Relaxed structures: Pm-3m TiRe(100) on I41md TaP(001)

9 cells of TiRe(100) on 8 of TaP(001), with [001] along [1-10]; the film is strained by +1.0% and +1.0% in the plane and −1.1% along its normal. The learned potential PET-MAD placed the film on the substrate, for up to three pairs of terminations. DFT then relaxed up to 6 Å on each side of the interface, with the rest of the substrate held and the rest of the film rigid, and the same atoms of each slab alone.

The interface (40 P, 36 Re, 40 Ta and 36 Ti atoms), relaxed in r2SCAN+rVV10:
152
Lattice="6.6354 6.6354 0 -6.6354 6.6354 0 0 0 38.4" pbc="T T F"
P -1.655 4.965 6.785
P 1.663 4.965 6.785
P -4.973 8.282 6.785
P -1.655 8.282 6.785
P 1.663 8.282 6.785
P 4.98 8.282 6.785
P -1.655 11.6 6.785
P 1.663 11.6 6.785
Ta 0.007 3.304 7.7
Ta -3.311 6.622 7.7
Ta 0.007 6.622 7.7
Ta 3.324 6.622 7.7
Ta -3.311 9.94 7.7
Ta 0.007 9.94 7.7
Ta 3.324 9.94 7.7
Ta 0.007 13.258 7.7
P 0.003 1.648 9.639
P -3.315 4.966 9.639
P 0.003 4.966 9.639
P 3.32 4.966 9.639
P -3.315 8.284 9.639
P 0.003 8.284 9.639
P 3.32 8.284 9.639
P 0.003 11.601 9.639
Ta -1.658 3.307 10.605
Ta 1.66 3.307 10.605
Ta -4.976 6.625 10.605
Ta -1.658 6.625 10.605
Ta 1.66 6.625 10.605
Ta 4.978 6.625 10.605
Ta -1.658 9.943 10.605
Ta 1.66 9.943 10.605
P 0 0 12.48
P -3.318 3.318 12.48
P 0 3.318 12.48
P 3.318 3.318 12.48
P -3.318 6.635 12.48
P 0 6.635 12.48
P 3.318 6.635 12.48
P 0 9.953 12.48
Ta -1.659 1.659 13.424
Ta 1.659 1.659 13.424
Ta -4.977 4.976 13.424
Ta -1.659 4.976 13.424
Ta 1.659 4.976 13.424
Ta 4.976 4.976 13.424
Ta -1.659 8.294 13.424
Ta 1.659 8.294 13.424
P -1.655 3.318 15.314
P 1.666 3.313 15.319
P -4.98 6.636 15.315
P -1.655 6.636 15.314
P 1.666 6.642 15.319
P 4.972 6.642 15.32
P -1.663 9.948 15.32
P 1.655 9.954 15.315
Ta -3.318 4.977 16.224
Ta 0.017 4.977 16.24
Ta -0.015 11.612 16.246
Ta 0.002 1.659 16.267
Ta 3.321 4.977 16.279
Ta -3.317 8.292 16.267
Ta 0.001 8.294 16.267
Ta 3.318 8.297 16.267
P -1.635 4.979 18.134
P 1.634 11.614 18.145
P 1.664 4.979 18.161
P 4.976 4.979 18.167
P -4.954 8.286 18.182
P -1.678 8.288 18.178
P 1.681 8.307 18.181
P 4.958 8.306 18.177
Ta -3.313 3.423 19.002
Ta -3.313 6.534 19.004
Ta -0.038 3.325 19.055
Ta -6.596 6.64 19.069
Ta -0.038 6.633 19.055
Ta 0.039 9.954 19.069
Ta 3.317 3.316 19.204
Ta 3.317 6.643 19.202
Re -1.109 4.981 20.849
Re 1.076 11.616 20.868
Re 1.26 2.652 21.152
Re 3.286 4.981 21.224
Re 1.261 7.307 21.152
Re 5.33 7.304 21.152
Re -3.356 7.663 21.207
Re 3.279 8.932 21.207
Re -1.305 9.292 21.152
Ti -3.339 4.981 22.419
Ti -1.103 2.829 22.597
Ti 1.033 4.981 22.574
Ti -5.589 7.131 22.605
Ti -1.102 7.132 22.597
Ti 1.046 9.466 22.605
Ti -1.087 11.616 22.571
Ti 3.297 7.08 22.793
Ti -3.339 9.517 22.791
Re -1.155 4.981 24.077
Re -3.341 7.174 24.105
Re 3.294 9.424 24.105
Re 1.107 11.617 24.082
Re 1.054 2.776 24.151
Re 3.294 4.981 24.24
Re 1.054 7.186 24.151
Re 5.532 7.186 24.155
Re -1.103 9.412 24.154
Ti -3.341 4.982 25.64
Ti -1.136 2.782 25.672
Ti 1.051 4.982 25.686
Ti -5.546 7.183 25.674
Ti -1.136 7.182 25.672
Ti 3.294 7.211 25.715
Ti -3.342 9.387 25.714
Ti 1.09 9.416 25.674
Ti -1.098 11.617 25.687
Re 1.083 2.771 27.224
Re -1.129 4.983 27.224
Re 3.294 4.983 27.224
Re -3.341 7.194 27.224
Re 1.083 7.194 27.224
Re 5.506 7.194 27.224
Re -1.129 9.406 27.224
Re 3.294 9.406 27.224
Re 1.083 11.618 27.224
Ti -1.128 2.774 28.733
Ti -3.339 4.986 28.733
Ti 1.084 4.986 28.733
Ti -5.551 7.198 28.733
Ti -1.128 7.198 28.733
Ti 3.296 7.198 28.733
Ti -3.339 9.41 28.733
Ti 1.084 9.41 28.733
Ti -1.128 11.621 28.733
Re 1.081 2.77 30.372
Re -1.131 4.982 30.372
Re 3.293 4.982 30.372
Re -3.343 7.194 30.372
Re 1.081 7.194 30.372
Re 5.505 7.194 30.372
Re -1.131 9.406 30.372
Re 3.293 9.406 30.372
Re 1.081 11.617 30.372
Ti -1.129 2.77 31.711
Ti -3.341 4.982 31.711
Ti 1.083 4.982 31.711
Ti -5.553 7.194 31.711
Ti -1.129 7.194 31.711
Ti 3.294 7.194 31.711
Ti -3.341 9.406 31.711
Ti 1.083 9.406 31.711
Ti -1.129 11.618 31.711

The strained slab of Pm-3m TiRe(100) alone (36 Re and 36 Ti atoms), relaxed in r2SCAN+rVV10:
72
Lattice="6.6354 6.6354 0 -6.6354 6.6354 0 0 0 24" pbc="T T F"
Re -3.376 3.534 6.719
Re 0.331 7.257 6.715
Re 0.776 3.103 6.804
Re 3.393 4.532 6.804
Re -1.091 4.969 6.839
Re -5.228 5.307 6.782
Re -2.982 6.844 6.783
Re 5.975 7.107 6.801
Re -1.433 9.105 6.786
Ti 3.348 7.158 8.088
Ti 1.074 9.432 8.173
Ti -1.066 11.574 8.179
Ti -1.175 2.745 8.318
Ti 1.127 5.048 8.32
Ti -5.459 7.26 8.35
Ti -3.389 9.327 8.351
Ti -3.292 5.035 8.557
Ti -1.165 7.162 8.556
Re 3.344 4.998 9.717
Re 1.134 7.237 9.746
Re 5.51 7.161 9.717
Re 3.271 9.373 9.745
Re 1.055 2.816 9.809
Re -1.119 9.442 9.81
Re 1.062 11.624 9.812
Re -1.072 4.944 9.893
Re -3.346 7.218 9.947
Ti 3.315 7.193 11.299
Ti 1.1 9.407 11.327
Ti -1.121 11.626 11.325
Ti -1.14 2.742 11.36
Ti -3.347 4.97 11.415
Ti 1.129 5.011 11.36
Ti -5.567 7.21 11.364
Ti -1.099 7.218 11.414
Ti -3.339 9.438 11.364
Re 1.092 2.78 12.89
Re -1.12 4.992 12.89
Re 3.304 4.992 12.89
Re -3.332 7.204 12.89
Re 1.092 7.204 12.89
Re 5.516 7.204 12.89
Re -1.12 9.415 12.89
Re 3.304 9.415 12.89
Re 1.092 11.627 12.89
Ti -1.118 2.783 14.399
Ti -3.33 4.995 14.399
Ti 1.094 4.995 14.399
Ti -5.542 7.207 14.399
Ti -1.118 7.207 14.399
Ti 3.305 7.207 14.399
Ti -3.33 9.419 14.399
Ti 1.094 9.419 14.399
Ti -1.118 11.63 14.399
Re 1.09 2.779 16.038
Re -1.121 4.991 16.038
Re 3.302 4.991 16.038
Re -3.333 7.203 16.038
Re 1.09 7.203 16.038
Re 5.514 7.203 16.038
Re -1.121 9.415 16.038
Re 3.302 9.415 16.038
Re 1.09 11.626 16.038
Ti -1.12 2.779 17.377
Ti -3.332 4.991 17.377
Ti 1.092 4.991 17.377
Ti -5.543 7.203 17.377
Ti -1.12 7.203 17.377
Ti 3.304 7.203 17.377
Ti -3.332 9.415 17.377
Ti 1.092 9.415 17.377
Ti -1.12 11.627 17.377
